Relaxed structures from a DFT study of an adlayer of atomic Br on Si-terminated TaSi2(10-12)

They can include metastable forms and reference structures, such as a clean host or a free molecule. Learned potentials proposed many of the starting structures, and made any amorphous part.

A slab (Br15Si60Ta27), relaxed in rev-vdW-DF2 with the first 45 atoms held:
102
Lattice="14.3049 0 0 -4.6427 10.6756 0 0 0 25" pbc="T T F"
Si 10.787 1.638 6
Si 6.519 2.264 6.038
Si -0.298 5.197 6
Si 9.74 5.822 6.038
Si 2.923 8.755 6
Si -1.344 9.381 6.038
Si 13.721 0.529 6.488
Si 2.636 4.087 6.488
Si 5.857 7.646 6.488
Ta 8.317 0.564 6.88
Si 4.068 1.101 6.86
Ta 11.538 4.123 6.88
Si 7.289 4.66 6.86
Ta 0.454 7.681 6.88
Si 10.509 8.218 6.86
Ta 0.257 3.004 7.31
Ta 3.478 6.563 7.31
Ta 6.698 10.121 7.31
Ta 1.67 0.107 7.74
Ta 4.891 3.665 7.74
Ta 8.112 7.224 7.74
Si 9.069 3.049 7.759
Si -2.015 6.607 7.759
Si 1.205 10.166 7.759
Si 12.182 1.921 8.132
Si 1.098 5.48 8.132
Si 4.319 9.038 8.132
Si 6.761 2.045 8.581
Si 2.493 2.671 8.62
Si 9.981 5.604 8.581
Si 5.714 6.229 8.62
Si -1.103 9.162 8.581
Si 8.935 9.788 8.62
Si 9.695 0.936 9.069
Si -1.389 4.494 9.069
Si 1.831 8.053 9.069
Si 0.042 1.508 9.442
Si 3.263 5.067 9.442
Si 6.483 8.625 9.442
Ta 4.291 0.971 9.461
Ta 7.512 4.53 9.461
Ta 10.733 8.088 9.461
Ta 10.536 3.411 9.891
Ta -0.548 6.97 9.891
Ta 2.672 10.528 9.891
Ta 11.963 0.505 10.298
Si 5.05 3.497 10.331
Ta 0.867 4.099 10.266
Ta 4.092 7.639 10.324
Si -2.792 10.558 10.346
Si 8.282 7.001 10.366
Si 8.185 2.318 10.694
Si 11.398 5.867 10.703
Si 0.265 9.423 10.686
Si 4.933 10.239 11.131
Si 2.705 2.434 11.205
Si 1.69 6.674 11.248
Si 9.135 9.492 11.193
Si 12.768 3.07 11.274
Si 5.86 6.01 11.299
Si 5.657 1.405 11.711
Si 8.886 4.871 11.655
Si -2.201 8.424 11.698
Ta 6.745 8.566 11.947
Ta 0.249 1.356 11.982
Ta 3.405 4.932 11.97
Si 2.409 8.991 12.013
Si 10.375 1.949 12.137
Si -0.758 5.385 12.159
Ta 6.594 3.759 12.446
Ta 3.287 0.231 12.537
Ta 9.774 7.274 12.585
Ta 7.959 0.798 12.774
Si 1.023 3.715 12.781
Ta 11.107 4.474 12.824
Si 12.07 0.407 12.912
Ta 0.048 8.075 12.924
Si 4.448 8.274 12.97
Si -3.729 9.873 13.104
Si 4.204 2.883 13.191
Si 7.31 6.358 13.297
Si 1.015 10.397 13.421
Si 8.876 3.045 13.711
Si -2.098 6.731 13.75
Si 1.264 5.721 13.851
Si 5.412 10.307 13.935
Br 3.972 6.267 14.227
Si -0.619 1.693 14.291
Br 9.649 5.605 14.74
Br 9.354 8.864 14.82
Br -1.532 9.383 14.819
Br 2.993 1.845 14.872
Br 12.301 3.404 15.003
Br 5.851 3.667 15.016
Br 6.813 0.481 15.249
Br 1.375 7.944 15.284
Br 6.832 6.805 15.564
Br 9.088 2.764 16.021
Br 1.321 4.734 15.957
Br -1.872 6.523 16.087
Br 5.78 10.064 16.157
Br -0.101 1.082 16.408

A slab (Br15Si60Ta27), relaxed in rev-vdW-DF2 with the first 45 atoms held:
102
Lattice="14.3049 0 0 -4.6427 10.6756 0 0 0 25" pbc="T T F"
Si 10.787 1.638 6
Si 6.519 2.264 6.038
Si -0.298 5.197 6
Si 9.74 5.822 6.038
Si 2.923 8.755 6
Si -1.344 9.381 6.038
Si 13.721 0.529 6.488
Si 2.636 4.087 6.488
Si 5.857 7.646 6.488
Ta 8.317 0.564 6.88
Si 4.068 1.101 6.86
Ta 11.538 4.123 6.88
Si 7.289 4.66 6.86
Ta 0.454 7.681 6.88
Si 10.509 8.218 6.86
Ta 0.257 3.004 7.31
Ta 3.478 6.563 7.31
Ta 6.698 10.121 7.31
Ta 1.67 0.107 7.74
Ta 4.891 3.665 7.74
Ta 8.112 7.224 7.74
Si 9.069 3.049 7.759
Si -2.015 6.607 7.759
Si 1.205 10.166 7.759
Si 12.182 1.921 8.132
Si 1.098 5.48 8.132
Si 4.319 9.038 8.132
Si 6.761 2.045 8.581
Si 2.493 2.671 8.62
Si 9.981 5.604 8.581
Si 5.714 6.229 8.62
Si -1.103 9.162 8.581
Si 8.935 9.788 8.62
Si 9.695 0.936 9.069
Si -1.389 4.494 9.069
Si 1.831 8.053 9.069
Si 0.042 1.508 9.442
Si 3.263 5.067 9.442
Si 6.483 8.625 9.442
Ta 4.291 0.971 9.461
Ta 7.512 4.53 9.461
Ta 10.733 8.088 9.461
Ta 10.536 3.411 9.891
Ta -0.548 6.97 9.891
Ta 2.672 10.528 9.891
Ta 11.946 0.515 10.312
Si 5.082 3.449 10.335
Ta 0.868 4.068 10.303
Si 8.25 7.026 10.331
Ta 4.09 7.657 10.289
Si -2.809 10.585 10.324
Si 8.178 2.307 10.677
Si 11.411 5.853 10.685
Si 0.305 9.439 10.682
Si 2.715 2.422 11.194
Si 12.77 3.114 11.156
Si 5.904 5.965 11.224
Si 4.912 10.226 11.231
Si 1.679 6.615 11.306
Si 9.066 9.562 11.29
Si -2.174 8.484 11.648
Si 5.674 1.347 11.745
Si 8.937 4.926 11.688
Ta 0.304 1.459 11.956
Ta 3.497 4.918 11.983
Ta 6.628 8.458 11.972
Si 10.295 1.999 12.098
Si 2.438 8.954 12.089
Si -0.705 5.548 12.16
Ta 3.324 0.215 12.432
Ta 6.666 3.731 12.43
Ta 9.79 7.329 12.385
Ta 0.038 8.084 12.848
Si 12.283 0.865 12.876
Ta 7.977 0.957 12.864
Ta 11.206 4.432 12.853
Si 4.326 7.225 12.864
Si 0.906 3.965 12.954
Si 4.207 2.796 13.195
Si -3.745 9.902 13.242
Si 7.266 6.281 13.321
Si -2.227 6.833 13.56
Si 1.064 10.366 13.713
Si 4.231 9.266 13.826
Si -1.137 2.915 13.851
Si 8.996 3.457 13.938
Si 2.542 5.16 14.291
Br 7.063 9.77 14.32
Br 2.78 1.56 14.711
Br 5.859 3.015 14.897
Br 9.163 7.146 14.896
Br 1.272 6.994 15
Br -1.474 8.591 15.075
Br 9.147 1.276 15.196
Br 6.01 6.342 15.297
Br 11.913 5.355 15.408
Br -4.233 10.191 15.498
Br 1.015 10.515 16.026
Br -0.806 2.559 16.085
Br 4.106 8.902 16.086
Br 8.636 4.19 16.22
Br 2.929 4.506 16.412

A slab (Br16Si60Ta27), relaxed in rev-vdW-DF2 with the first 45 atoms held:
103
Lattice="14.3049 0 0 -4.6427 10.6756 0 0 0 25" pbc="T T F"
Si 10.787 1.638 6
Si 6.519 2.264 6.038
Si -0.298 5.197 6
Si 9.74 5.822 6.038
Si 2.923 8.755 6
Si -1.344 9.381 6.038
Si 13.721 0.529 6.488
Si 2.636 4.087 6.488
Si 5.857 7.646 6.488
Ta 8.317 0.564 6.88
Si 4.068 1.101 6.86
Ta 11.538 4.123 6.88
Si 7.289 4.66 6.86
Ta 0.454 7.681 6.88
Si 10.509 8.218 6.86
Ta 0.257 3.004 7.31
Ta 3.478 6.563 7.31
Ta 6.698 10.121 7.31
Ta 1.67 0.107 7.74
Ta 4.891 3.665 7.74
Ta 8.112 7.224 7.74
Si 9.069 3.049 7.759
Si -2.015 6.607 7.759
Si 1.205 10.166 7.759
Si 12.182 1.921 8.132
Si 1.098 5.48 8.132
Si 4.319 9.038 8.132
Si 6.761 2.045 8.581
Si 2.493 2.671 8.62
Si 9.981 5.604 8.581
Si 5.714 6.229 8.62
Si -1.103 9.162 8.581
Si 8.935 9.788 8.62
Si 9.695 0.936 9.069
Si -1.389 4.494 9.069
Si 1.831 8.053 9.069
Si 0.042 1.508 9.442
Si 3.263 5.067 9.442
Si 6.483 8.625 9.442
Ta 4.291 0.971 9.461
Ta 7.512 4.53 9.461
Ta 10.733 8.088 9.461
Ta 10.536 3.411 9.891
Ta -0.548 6.97 9.891
Ta 2.672 10.528 9.891
Ta 11.951 0.552 10.299
Si 5.036 3.451 10.321
Ta 0.848 4.03 10.26
Si 8.247 7 10.307
Si -2.797 10.623 10.33
Ta 4.088 7.645 10.398
Si 8.174 2.308 10.69
Si 11.384 5.831 10.674
Si 0.342 9.44 10.704
Si 4.942 10.175 11.148
Si 2.68 2.424 11.232
Si 6.05 6.017 11.155
Si 9.154 9.633 11.176
Si 12.75 3.114 11.256
Si 1.697 6.688 11.312
Si -2.143 8.513 11.595
Si 8.893 4.961 11.684
Si 5.702 1.318 11.774
Ta 0.248 1.418 11.945
Ta 6.793 8.544 12.007
Si 10.363 1.894 12.099
Ta 3.517 4.954 12.094
Si -0.859 5.561 12.1
Si 2.483 9.057 12.126
Ta 9.844 7.41 12.245
Ta 3.335 0.2 12.443
Ta 6.527 3.754 12.388
Si 1.117 4.499 12.772
Si 12.231 0.384 12.908
Ta 8.049 0.834 12.87
Ta -0.012 8.053 12.861
Ta 11.102 4.485 12.977
Si 4.625 7.422 12.969
Si 4.171 2.733 13.203
Si -3.804 9.881 13.252
Si 8.774 3.227 13.438
Si -2.384 6.988 13.632
Si 6.211 5.866 13.796
Si 5.483 10.018 13.767
Si 1.141 10.275 13.76
Si 12.161 2.405 14.114
Br 8.151 7.563 14.142
Br 0.391 2.786 14.323
Si 2.893 5.555 14.494
Br 3.058 1.274 14.862
Br 5.829 2.92 14.924
Br 0.849 6.664 15.017
Br 3.655 7.978 15.077
Br -1.56 8.665 15.115
Br 9.293 4.516 15.246
Br 8.516 1.261 15.447
Br -2.029 5.367 15.385
Br 9.789 10.155 15.46
Br 6.262 9.698 15.929
Br 6.129 5.961 16.14
Br 1.15 10.178 16.084
Br 12.084 2.177 16.386
Br 2.838 4.479 16.497

A slab (Br16Si60Ta27), relaxed in rev-vdW-DF2 with the first 45 atoms held:
103
Lattice="14.3049 0 0 -4.6427 10.6756 0 0 0 25" pbc="T T F"
Si 10.787 1.638 6
Si 6.519 2.264 6.038
Si -0.298 5.197 6
Si 9.74 5.822 6.038
Si 2.923 8.755 6
Si -1.344 9.381 6.038
Si 13.721 0.529 6.488
Si 2.636 4.087 6.488
Si 5.857 7.646 6.488
Ta 8.317 0.564 6.88
Si 4.068 1.101 6.86
Ta 11.538 4.123 6.88
Si 7.289 4.66 6.86
Ta 0.454 7.681 6.88
Si 10.509 8.218 6.86
Ta 0.257 3.004 7.31
Ta 3.478 6.563 7.31
Ta 6.698 10.121 7.31
Ta 1.67 0.107 7.74
Ta 4.891 3.665 7.74
Ta 8.112 7.224 7.74
Si 9.069 3.049 7.759
Si -2.015 6.607 7.759
Si 1.205 10.166 7.759
Si 12.182 1.921 8.132
Si 1.098 5.48 8.132
Si 4.319 9.038 8.132
Si 6.761 2.045 8.581
Si 2.493 2.671 8.62
Si 9.981 5.604 8.581
Si 5.714 6.229 8.62
Si -1.103 9.162 8.581
Si 8.935 9.788 8.62
Si 9.695 0.936 9.069
Si -1.389 4.494 9.069
Si 1.831 8.053 9.069
Si 0.042 1.508 9.442
Si 3.263 5.067 9.442
Si 6.483 8.625 9.442
Ta 4.291 0.971 9.461
Ta 7.512 4.53 9.461
Ta 10.733 8.088 9.461
Ta 10.536 3.411 9.891
Ta -0.548 6.97 9.891
Ta 2.672 10.528 9.891
Ta 11.931 0.524 10.315
Ta 0.85 4.046 10.282
Si 8.252 7.004 10.314
Ta 4.094 7.639 10.325
Si -2.806 10.61 10.325
Si 5.059 3.455 10.353
Si 11.394 5.856 10.64
Si 8.166 2.301 10.73
Si 0.31 9.437 10.702
Si 6.047 5.994 11.088
Si 2.682 2.454 11.239
Si 9.108 9.615 11.23
Si 12.757 3.133 11.273
Si 1.716 6.682 11.258
Si 4.941 10.149 11.261
Si 8.88 4.935 11.632
Si -2.133 8.509 11.646
Si 5.686 1.339 11.765
Ta 0.29 1.417 11.934
Ta 6.734 8.382 12.043
Si 2.428 9.056 12.033
Si 10.25 2.015 12.099
Ta 3.552 4.985 12.136
Si -0.891 5.602 12.179
Ta 9.851 7.387 12.269
Ta 3.323 0.222 12.429
Ta 6.595 3.753 12.469
Si 1.146 4.737 12.824
Ta 7.961 0.82 12.868
Si 12.278 0.84 12.871
Ta 11.07 4.538 12.867
Si 4.332 7.472 12.909
Ta 0.078 8.055 12.886
Si 4.186 2.743 13.217
Si -3.78 9.885 13.253
Si 6.122 5.972 13.508
Si -2.367 6.958 13.656
Si 1.07 10.345 13.776
Si 8.828 3.769 14.04
Br 8.252 7.248 14.227
Si 4.053 9.427 14.217
Si 12.118 2.698 14.263
Br 0.351 2.832 14.254
Br 6.7 9.895 14.354
Si 3.194 5.402 14.662
Br 2.997 1.277 14.829
Br 5.829 2.908 14.939
Br 1.566 7.168 15.098
Br 8.889 1.654 15.223
Br -1.394 8.529 15.162
Br 11.771 5.461 15.5
Br 9.92 10.064 15.499
Br 5.18 6.127 15.898
Br 1.059 10.43 16.123
Br 8.441 4.715 16.221
Br 12.113 2.142 16.48
Br 2.467 4.249 16.512
Br 4.262 9.268 16.515

A slab (Br18Si60Ta27), relaxed in rev-vdW-DF2 with the first 45 atoms held:
105
Lattice="14.3049 0 0 -4.6427 10.6756 0 0 0 25" pbc="T T F"
Si 10.787 1.638 6
Si 6.519 2.264 6.038
Si -0.298 5.197 6
Si 9.74 5.822 6.038
Si 2.923 8.755 6
Si -1.344 9.381 6.038
Si 13.721 0.529 6.488
Si 2.636 4.087 6.488
Si 5.857 7.646 6.488
Ta 8.317 0.564 6.88
Si 4.068 1.101 6.86
Ta 11.538 4.123 6.88
Si 7.289 4.66 6.86
Ta 0.454 7.681 6.88
Si 10.509 8.218 6.86
Ta 0.257 3.004 7.31
Ta 3.478 6.563 7.31
Ta 6.698 10.121 7.31
Ta 1.67 0.107 7.74
Ta 4.891 3.665 7.74
Ta 8.112 7.224 7.74
Si 9.069 3.049 7.759
Si -2.015 6.607 7.759
Si 1.205 10.166 7.759
Si 12.182 1.921 8.132
Si 1.098 5.48 8.132
Si 4.319 9.038 8.132
Si 6.761 2.045 8.581
Si 2.493 2.671 8.62
Si 9.981 5.604 8.581
Si 5.714 6.229 8.62
Si -1.103 9.162 8.581
Si 8.935 9.788 8.62
Si 9.695 0.936 9.069
Si -1.389 4.494 9.069
Si 1.831 8.053 9.069
Si 0.042 1.508 9.442
Si 3.263 5.067 9.442
Si 6.483 8.625 9.442
Ta 4.291 0.971 9.461
Ta 7.512 4.53 9.461
Ta 10.733 8.088 9.461
Ta 10.536 3.411 9.891
Ta -0.548 6.97 9.891
Ta 2.672 10.528 9.891
Ta 11.958 0.496 10.286
Si 5.046 3.458 10.325
Ta 0.878 4.062 10.334
Si 8.265 7.051 10.295
Ta 4.069 7.635 10.277
Si -2.822 10.61 10.32
Si 8.152 2.287 10.669
Si 11.389 5.857 10.658
Si 0.297 9.465 10.679
Si 1.712 6.709 11.235
Si 4.948 10.269 11.213
Si 2.738 2.465 11.27
Si 12.783 3.081 11.297
Si 5.871 6.069 11.26
Si 9.118 9.62 11.288
Si 8.894 4.955 11.637
Si -2.18 8.546 11.648
Si 5.622 1.357 11.821
Ta 3.522 5.016 11.934
Ta 6.75 8.516 11.934
Ta 0.317 1.399 11.979
Si 2.409 9.073 12.046
Si -0.731 5.43 12.079
Si 10.475 1.764 12.155
Ta 6.61 3.773 12.33
Ta 3.353 0.202 12.436
Ta 9.764 7.316 12.36
Ta 0.073 8.055 12.816
Ta 7.875 0.869 12.863
Si 1.252 4.311 12.898
Ta 11.131 4.567 12.889
Si 4.491 8.595 12.996
Si 4.251 2.979 13.287
Si 9.019 3.194 13.32
Si 7.282 6.337 13.253
Si -2.183 6.855 13.318
Si -3.721 9.873 13.268
Si 12.456 1.217 13.365
Si 1.144 10.121 14.026
Si 1.423 6.318 14.148
Br 3.819 6.476 14.248
Br 7.263 9.701 14.213
Br 0.949 2.537 14.357
Br 9.761 6.084 14.814
Br 7.262 2.867 14.867
Br 4.222 10.173 14.946
Br 3.501 0.369 15.021
Br -1.317 7.711 15.226
Br 12.431 4.276 15.279
Br 6.684 6.416 15.529
Br -4.08 9.687 15.543
Br 4.141 3.404 15.571
Si 12.264 2.008 15.725
Br 1.234 5.521 16.285
Si 1.542 9.825 16.605
Br 10.271 1.943 16.766
Br -0.61 1.769 17.451
Br 3.05 8.348 17.469
Br 6.744 1.109 17.619
Br -0.273 9.276 17.886

A slab (Br18Si60Ta27), relaxed in rev-vdW-DF2 with the first 45 atoms held:
105
Lattice="14.3049 0 0 -4.6427 10.6756 0 0 0 25" pbc="T T F"
Si 10.787 1.638 6
Si 6.519 2.264 6.038
Si -0.298 5.197 6
Si 9.74 5.822 6.038
Si 2.923 8.755 6
Si -1.344 9.381 6.038
Si 13.721 0.529 6.488
Si 2.636 4.087 6.488
Si 5.857 7.646 6.488
Ta 8.317 0.564 6.88
Si 4.068 1.101 6.86
Ta 11.538 4.123 6.88
Si 7.289 4.66 6.86
Ta 0.454 7.681 6.88
Si 10.509 8.218 6.86
Ta 0.257 3.004 7.31
Ta 3.478 6.563 7.31
Ta 6.698 10.121 7.31
Ta 1.67 0.107 7.74
Ta 4.891 3.665 7.74
Ta 8.112 7.224 7.74
Si 9.069 3.049 7.759
Si -2.015 6.607 7.759
Si 1.205 10.166 7.759
Si 12.182 1.921 8.132
Si 1.098 5.48 8.132
Si 4.319 9.038 8.132
Si 6.761 2.045 8.581
Si 2.493 2.671 8.62
Si 9.981 5.604 8.581
Si 5.714 6.229 8.62
Si -1.103 9.162 8.581
Si 8.935 9.788 8.62
Si 9.695 0.936 9.069
Si -1.389 4.494 9.069
Si 1.831 8.053 9.069
Si 0.042 1.508 9.442
Si 3.263 5.067 9.442
Si 6.483 8.625 9.442
Ta 4.291 0.971 9.461
Ta 7.512 4.53 9.461
Ta 10.733 8.088 9.461
Ta 10.536 3.411 9.891
Ta -0.548 6.97 9.891
Ta 2.672 10.528 9.891
Ta 11.944 0.521 10.331
Si 5.041 3.486 10.306
Ta 0.86 4.08 10.331
Si 8.261 7.044 10.307
Ta 4.081 7.639 10.331
Si -2.823 10.602 10.307
Si 8.157 2.299 10.701
Si 11.378 5.857 10.701
Si 0.293 9.416 10.701
Si 2.711 2.475 11.207
Si 5.932 6.034 11.208
Si 9.153 9.593 11.208
Si 12.769 3.091 11.297
Si 1.685 6.65 11.297
Si 4.906 10.209 11.297
Si 5.694 1.432 11.735
Si 8.915 4.99 11.735
Si -2.169 8.549 11.735
Ta 0.308 1.379 11.911
Ta 3.528 4.937 11.912
Ta 6.749 8.496 11.912
Si 10.331 1.892 12.022
Si -0.753 5.451 12.022
Si 2.468 9.009 12.023
Ta 3.313 0.265 12.419
Ta 6.534 3.823 12.419
Ta 9.755 7.382 12.418
Si 12.4 0.75 12.984
Ta 7.97 0.87 13.009
Si 1.315 4.309 12.983
Ta 11.191 4.429 13.009
Si 4.536 7.866 12.983
Ta 0.107 7.987 13.008
Si 4.042 2.868 13.322
Si 7.262 6.429 13.323
Si -3.823 9.988 13.324
Si 8.826 3.295 13.426
Si -2.259 6.854 13.427
Si 0.962 10.412 13.426
Br 0.63 2.485 14.27
Br 3.852 6.042 14.27
Br 7.072 9.601 14.27
Si 11.642 2.285 14.531
Si 0.557 5.843 14.531
Si 3.779 9.402 14.531
Br 3.211 0.393 14.964
Br 6.431 3.951 14.963
Br 9.653 7.51 14.963
Br 6.369 0.968 15.288
Br 9.589 1.293 15.299
Br 9.589 4.527 15.288
Br -1.496 4.853 15.3
Br -1.494 8.085 15.287
Br 1.727 8.409 15.298
Br 3.508 3.303 15.653
Br 6.73 6.862 15.654
Br -4.356 10.421 15.654
Br 12.294 2.026 16.76
Br 1.209 5.583 16.76
Br 4.432 9.143 16.759

A slab (Si60Ta27), relaxed in rev-vdW-DF2 with the first 45 atoms held:
87
Lattice="14.3049 0 0 -4.6427 10.6756 0 0 0 25" pbc="T T F"
Si 10.787 1.638 6
Si 6.519 2.264 6.038
Si -0.298 5.197 6
Si 9.74 5.822 6.038
Si 2.923 8.755 6
Si -1.344 9.381 6.038
Si 13.721 0.529 6.488
Si 2.636 4.087 6.488
Si 5.857 7.646 6.488
Ta 8.317 0.564 6.88
Si 4.068 1.101 6.86
Ta 11.538 4.123 6.88
Si 7.289 4.66 6.86
Ta 0.454 7.681 6.88
Si 10.509 8.218 6.86
Ta 0.257 3.004 7.31
Ta 3.478 6.563 7.31
Ta 6.698 10.121 7.31
Ta 1.67 0.107 7.74
Ta 4.891 3.665 7.74
Ta 8.112 7.224 7.74
Si 9.069 3.049 7.759
Si -2.015 6.607 7.759
Si 1.205 10.166 7.759
Si 12.182 1.921 8.132
Si 1.098 5.48 8.132
Si 4.319 9.038 8.132
Si 6.761 2.045 8.581
Si 2.493 2.671 8.62
Si 9.981 5.604 8.581
Si 5.714 6.229 8.62
Si -1.103 9.162 8.581
Si 8.935 9.788 8.62
Si 9.695 0.936 9.069
Si -1.389 4.494 9.069
Si 1.831 8.053 9.069
Si 0.042 1.508 9.442
Si 3.263 5.067 9.442
Si 6.483 8.625 9.442
Ta 4.291 0.971 9.461
Ta 7.512 4.53 9.461
Ta 10.733 8.088 9.461
Ta 10.536 3.411 9.891
Ta -0.548 6.97 9.891
Ta 2.672 10.528 9.891
Ta 11.949 0.515 10.302
Si 5.046 3.443 10.312
Ta 0.865 4.073 10.301
Si 8.267 7.001 10.312
Ta 4.085 7.632 10.301
Si -2.817 10.56 10.312
Si 8.179 2.326 10.698
Si 11.399 5.885 10.698
Si 0.315 9.444 10.697
Si 12.777 3.084 11.174
Si 1.693 6.643 11.174
Si 4.914 10.199 11.174
Si 2.703 2.46 11.259
Si 5.922 6.018 11.259
Si 9.144 9.577 11.259
Si 5.649 1.36 11.715
Si 8.87 4.919 11.714
Si -2.215 8.478 11.714
Ta 0.288 1.411 12.022
Ta 3.509 4.971 12.023
Ta 6.731 8.528 12.022
Si 10.402 1.924 12.21
Si -0.682 5.484 12.208
Si 2.539 9.043 12.209
Ta 3.325 0.231 12.385
Ta 6.545 3.789 12.387
Ta 9.765 7.348 12.387
Ta 7.913 0.913 12.839
Ta 11.134 4.472 12.839
Ta 0.049 8.031 12.839
Si 12.208 0.263 12.944
Si 1.126 3.823 12.943
Si 4.349 7.386 12.942
Si 4.156 2.668 13.239
Si 7.378 6.227 13.238
Si -3.708 9.786 13.239
Si 12.762 2.641 13.575
Si 8.867 3.313 13.619
Si 1.674 6.199 13.576
Si -2.218 6.872 13.619
Si 4.906 9.765 13.577
Si 1.003 10.43 13.62
